Relaxed surfaces of Ge2Se3 (R-3m)

Miller indices refer to the conventional cell with roughly a = 3.7 Å, c = 29.4 Å. A slab's termination, or an adsorbate's site, needn't be the most stable one. Unless it was free, the lattice is the bulk crystal's, which may come from another functional.

A (0001) slab (4 Ge and 6 Se atoms), relaxed in r2SCAN+rVV10:
10
Lattice="3.7152 0 0 -1.8576 3.2174 0 0 0 29.4026" pbc="T T F"
Se 0 0 6.944
Ge 1.858 1.072 8.356
Se 0 2.145 9.975
Ge 0 0 11.798
Se 1.858 1.072 13.189
Se 0 2.145 16.213
Ge 0 0 17.604
Se 1.858 1.072 19.428
Ge 0 2.145 21.046
Se 0 0 22.458
